Relaxed surfaces of InSb (F-43m)

Miller indices refer to the conventional cell with roughly a = 6.5 Å. A slab's termination, or an adsorbate's site, needn't be the most stable one. Unless it was free, the lattice is the bulk crystal's, which may come from another functional.

A (100) slab (8 In and 8 Sb atoms), relaxed in r2SCAN+rVV10:
16
Lattice="6.5212 0 0 0 6.5212 0 0 0 27.3824" pbc="T T F"
In 0 0 8.573
Sb 1.901 1.901 8.673
Sb 4.621 4.621 8.673
In 3.261 0 10.405
In 0 3.261 10.405
Sb 4.897 1.624 12.062
Sb 1.624 4.897 12.062
In 0 0 13.691
In 3.261 3.261 13.691
Sb 1.624 1.624 15.321
Sb 4.897 4.897 15.321
In 3.261 0 16.977
In 0 3.261 16.977
Sb 4.621 1.901 18.71
Sb 1.901 4.621 18.71
In 0 0 18.81

A (100) slab with Sb2 beyond the crystal's formula (8 In and 10 Sb atoms), relaxed in r2SCAN+rVV10:
18
Lattice="6.5212 0 0 0 6.5212 0 0 0 30.6429" pbc="T T F"
Sb 0.397 5.877 8.631
In 2.31 4.017 9.592
Sb 1.642 1.333 10.316
Sb 4.974 4.669 10.386
In 6.468 2.849 12.047
In 3.39 6.392 12.05
Sb 1.633 4.655 13.526
Sb 4.882 1.411 13.84
In 3.261 3.195 15.321
In 0 6.144 15.321
Sb 1.639 1.411 16.803
Sb 4.888 4.655 17.117
In 0.054 2.849 18.596
In 3.131 6.392 18.592
Sb 4.879 1.333 20.327
Sb 1.547 4.669 20.257
In 4.212 4.017 21.05
Sb 6.124 5.877 22.012

A (100) slab with Sb2 beyond the crystal's formula (8 In and 10 Sb atoms), relaxed in r2SCAN+rVV10:
18
Lattice="6.5212 0 0 0 6.5212 0 0 0 30.6429" pbc="T T F"
Sb 0.317 5.918 8.666
In 2.263 4.033 9.543
Sb 1.65 1.342 10.311
Sb 4.937 4.635 10.392
In 6.477 2.841 12.049
In 3.386 6.385 12.053
Sb 1.632 4.652 13.532
Sb 4.884 1.404 13.838
In 3.261 3.184 15.321
In 0 6.144 15.321
Sb 1.637 1.404 16.805
Sb 4.89 4.652 17.111
In 0.044 2.841 18.593
In 3.135 6.385 18.59
Sb 4.871 1.342 20.332
Sb 1.584 4.635 20.251
In 4.258 4.033 21.1
Sb 6.205 5.918 21.977

A (100) slab with In2 beyond the crystal's formula (10 In and 8 Sb atoms), relaxed in r2SCAN+rVV10:
18
Lattice="6.5212 0 0 0 6.5212 0 0 0 30.6429" pbc="T T F"
Sb 5.258 5.169 8.543
In 0.685 0.575 9.415
In 6.392 3.266 10.317
In 3.368 6.285 10.35
Sb 4.806 1.57 12.029
Sb 1.668 4.663 12.031
In 0.011 6.409 13.566
In 3.268 3.146 13.812
Sb 1.63 1.433 15.321
Sb 4.891 4.87 15.321
In 6.513 3.146 16.831
In 3.25 6.409 17.077
Sb 4.975 1.57 18.614
Sb 1.592 4.663 18.612
In 3.389 3.266 20.326
In 6.413 6.285 20.293
In 2.575 0.575 21.228
Sb 4.524 5.169 22.1

A (100) slab with In4 beyond the crystal's formula (10 In and 6 Sb atoms), relaxed in r2SCAN+rVV10:
16
Lattice="6.5212 0 0 0 6.5212 0 0 0 27.3824" pbc="T T F"
Sb 1.63 1.63 8.52
In 3.719 3.748 9.259
In 6.062 6.034 9.259
In 3.234 0.072 10.274
In 0.027 3.188 10.274
Sb 1.63 4.891 11.989
Sb 4.891 1.63 12.069
In 3.261 3.3 13.691
In 0 6.482 13.691
Sb 1.63 1.63 15.314
Sb 4.891 4.891 15.394
In 3.288 0.072 17.108
In 6.494 3.188 17.108
In 2.802 3.748 18.123
In 0.459 6.034 18.123
Sb 4.891 1.63 18.862

A (100) slab with In3 beyond the crystal's formula (6 In and 3 Sb atoms), relaxed in r2SCAN+rVV10:
9
Lattice="4.6112 0 0 0 4.6112 0 0 0 30.6429" pbc="T T F"
In 0 0 9.615
In 2.306 2.306 10
Sb 2.306 0 11.986
In 0 0 13.685
Sb 0 2.306 15.321
In 2.306 2.306 16.958
Sb 2.306 0 18.657
In 0 0 20.643
In 2.306 2.306 21.028
